Relaxed structures: I-42d MgGeP2(101) on C2/c MgGeO3(110)

2 cells of MgGeP2(101) on 2 of MgGeO3(110), with [1-1-1] along [1-10]; the film is strained by −0.4% and −3.5% in the plane and +1.5% along its normal. The learned potential PET-MAD placed the film on the substrate, for up to three pairs of terminations. DFT then relaxed up to 6 Å on each side of the interface, with the rest of the substrate held and the rest of the film rigid, and the same atoms of each slab alone.

The interface (40 Ge, 40 Mg, 72 O and 32 P atoms), relaxed in r2SCAN+rVV10:
184
Lattice="-0.8669 6.4606 0 -10.2907 0 0 0 0 53.76" pbc="T T F"
O -6.721 6.324 6.63
O -1.575 6.324 6.63
Mg -6.556 1.532 7.289
Mg -1.411 1.532 7.289
O -7.309 3.426 7.261
O -2.164 3.426 7.261
Ge -6.634 4.982 7.653
Ge -1.489 4.982 7.653
O -8.276 1.024 7.99
O -3.131 1.024 7.99
O -10.055 4.701 8.239
O -4.91 4.701 8.239
Mg -8.936 2.863 8.418
Mg -3.791 2.863 8.418
O -5.538 1.97 8.924
O -0.392 1.97 8.924
Ge -9.213 6.108 9.015
Ge -4.068 6.108 9.015
O -7.523 5.46 9.215
O -2.378 5.46 9.215
O -7.995 2.823 10.231
O -2.849 2.823 10.231
Ge -6.302 2.24 10.427
Ge -1.157 2.24 10.427
O -9.927 6.398 10.549
O -4.782 6.398 10.549
O -10.58 3.661 11.106
O -5.435 3.661 11.106
Mg -6.479 5.563 11.172
Mg -1.334 5.563 11.172
O -6.404 0.991 11.625
O -1.259 0.991 11.625
Ge -8.893 3.405 11.677
Ge -3.748 3.405 11.677
O -8.14 4.865 12.088
O -2.995 4.865 12.088
Mg -8.165 0.201 12.384
Mg -3.02 0.201 12.384
O -8.985 2.096 12.811
O -3.839 2.096 12.811
O -10.786 5.879 13.137
O -5.641 5.879 13.137
Mg -5.593 1.313 13.564
Mg -0.447 1.313 13.564
O -6.485 3.11 13.86
O -1.339 3.11 13.86
O -7.346 0.516 14.301
O -2.201 0.516 14.301
Ge -10.88 4.582 14.296
Ge -5.735 4.582 14.296
Mg -8.165 2.398 14.714
Mg -3.02 2.398 14.714
O -9.178 4.308 14.852
O -4.033 4.308 14.852
O -9.846 1.504 15.374
O -4.701 1.504 15.374
Ge -8.307 5.743 15.528
Ge -3.162 5.743 15.528
O -6.605 5.173 15.768
O -1.46 5.173 15.768
O -7.153 2.424 16.629
O -2.007 2.424 16.629
Ge -5.451 1.853 16.869
Ge -0.305 1.853 16.869
O -9.057 6.092 17.023
O -3.912 6.092 17.023
O -9.726 3.288 17.545
O -4.58 3.288 17.545
Mg -10.738 5.199 17.684
Mg -5.593 5.199 17.684
O -5.545 0.62 18.096
O -0.4 0.62 18.096
Ge -8.024 3.015 18.101
Ge -2.878 3.015 18.101
O -7.274 4.487 18.537
O -2.128 4.487 18.537
Mg -8.165 6.283 18.834
Mg -3.02 6.283 18.834
O -8.118 1.718 19.26
O -2.972 1.718 19.26
O -9.919 5.5 19.587
O -4.774 5.5 19.587
Mg -9.871 0.935 20.013
Mg -4.726 0.935 20.013
O -5.624 2.727 20.273
O -0.483 2.728 20.3
Ge -10.014 4.191 20.728
Ge -4.874 4.188 20.714
O -6.487 0.143 20.77
O -1.34 0.132 20.791
Mg -7.291 2.029 21.177
Mg -2.145 2.024 21.204
O -8.325 3.942 21.31
O -3.193 3.935 21.331
O -8.981 1.169 21.831
O -3.832 1.176 21.845
Ge -2.298 5.349 22
Ge -7.455 5.373 21.989
O -10.901 4.75 22.198
O -5.758 4.783 22.163
O -6.266 2.096 23.085
O -1.121 2.045 23.186
Ge -9.696 1.457 23.359
Ge -4.567 1.494 23.361
O -3.014 5.642 23.533
O -8.201 5.67 23.5
Mg -9.911 4.75 24.045
Mg -4.786 4.845 23.969
O -8.869 2.919 24.051
O -3.694 2.885 24.135
O -9.743 0.129 24.447
O -4.672 0.179 24.45
Ge -7.13 2.729 24.557
Ge -1.999 2.562 24.703
O -6.333 4.186 24.966
O -1.265 4.07 25.12
Mg -1.964 5.96 25.226
Mg -7.271 6.113 25.255
O -1.988 1.191 25.777
O -7.111 1.509 25.764
P -8.014 4.96 27.401
Mg -7.203 2.446 27.528
Mg -2.448 1.248 27.713
P -10.108 5.169 28.14
P -4.876 1.847 28.245
Ge -0.465 2.846 28.553
Ge -6.369 6.084 28.905
P -4.137 5.37 29.046
P -8.74 2.08 29.451
Ge -4.044 3.208 29.993
Ge -9.677 6.368 30.152
P -1.876 2.626 30.483
P -7.562 5.833 30.828
Mg -2.268 0.192 31.196
Mg -7.73 3.389 31.337
P -5.339 2.909 31.907
P -11.074 6.055 31.975
Mg -1.027 3.64 32.61
Mg -5.686 0.576 32.727
P -9.066 2.895 33.412
P -4.355 6.125 33.412
Ge -9.316 0.652 33.878
Ge -4.604 3.882 33.878
P -2.546 3.105 34.529
P -8.125 6.335 34.529
Ge -2.628 0.901 35.176
Ge -8.207 4.131 35.176
P -0.468 0.286 35.65
P -6.046 3.517 35.65
Mg -6.248 1.152 36.454
Mg -1.536 4.382 36.454
P -3.899 0.59 37.093
P -9.478 3.821 37.093
Mg -9.846 1.417 37.718
Mg -5.134 4.647 37.718
P -7.6 0.69 38.536
P -2.888 3.92 38.536
Ge -3.138 1.678 39.003
Ge -8.717 4.908 39.003
P -1.08 0.901 39.654
P -6.659 4.131 39.654
Ge -6.74 1.927 40.3
Ge -2.028 5.157 40.3
P -4.58 1.312 40.775
P -10.159 4.542 40.775
Mg -10.361 2.178 41.578
Mg -5.649 5.408 41.578
P -8.01 1.465 42.22
P -3.257 4.891 42.272
Mg -3.696 2.416 42.843
Mg -9.185 5.521 42.854
P -6.901 4.674 43.507
P -1.394 1.902 43.813
Ge -7.155 2.511 44.109
Ge -2.51 6.056 44.199
P -5.201 1.507 44.929
P -10.693 5.342 44.854
Ge -6.06 5.599 45.406
Ge -0.575 3.167 45.771
Mg -3.265 2.911 45.858
P -3.822 5.402 46.023
P -8.486 2.771 46.103
Mg -8.21 0.096 46.364
P -7.535 4.588 47.08

The strained slab of I-42d MgGeP2(101) alone (16 Ge, 16 Mg and 32 P atoms), relaxed in r2SCAN+rVV10:
64
Lattice="-0.8669 6.4606 0 -10.2907 0 0 0 0 33.6" pbc="T T F"
P -7.907 5.335 6.866
Mg -7.073 3.009 7.444
P -9.981 5.247 7.729
Mg -2.357 1.178 7.821
P -4.838 1.912 7.85
Ge -10.649 2.914 8.095
Ge -6.385 6.175 8.539
P -4.154 5.449 8.837
P -8.701 2.133 9.106
Ge -4.027 3.261 9.644
Ge -9.616 6.388 9.773
P -1.832 2.66 10.058
P -7.52 5.882 10.486
Mg -2.235 0.241 10.925
Mg -7.705 3.436 11.016
P -5.309 2.915 11.566
P -11.03 6.081 11.604
Mg -1.005 3.651 12.239
Mg -5.662 0.591 12.394
P -9.044 2.907 13.073
P -4.332 6.138 13.073
Ge -9.294 0.665 13.54
Ge -4.582 3.895 13.54
P -2.524 3.118 14.191
P -8.103 6.348 14.191
Ge -2.605 0.914 14.837
Ge -8.184 4.144 14.837
P -0.445 0.299 15.312
P -6.024 3.529 15.312
Mg -6.226 1.165 16.115
Mg -1.514 4.395 16.115
P -3.877 0.603 16.755
P -9.456 3.833 16.755
Mg -9.824 1.429 17.379
Mg -5.112 4.66 17.379
P -7.578 0.703 18.198
P -2.866 3.933 18.198
Ge -3.115 1.69 18.665
Ge -8.694 4.92 18.665
P -1.058 0.913 19.315
P -6.636 4.143 19.315
Ge -6.718 1.939 19.962
Ge -2.006 5.17 19.962
P -4.558 1.325 20.436
P -10.136 4.555 20.436
Mg -10.338 2.19 21.24
Mg -5.626 5.42 21.24
P -7.987 1.478 21.881
P -3.235 4.903 21.934
Mg -3.674 2.429 22.504
Mg -9.163 5.534 22.516
P -6.878 4.687 23.169
P -1.372 1.915 23.475
Ge -7.132 2.523 23.77
Ge -2.488 6.069 23.86
P -10.671 5.355 24.515
P -5.179 1.52 24.59
Ge -6.038 5.612 25.068
Ge -0.552 3.18 25.432
Mg -3.242 2.924 25.52
P -3.8 5.415 25.685
P -8.464 2.784 25.765
Mg -8.187 0.108 26.026
P -7.512 4.6 26.742
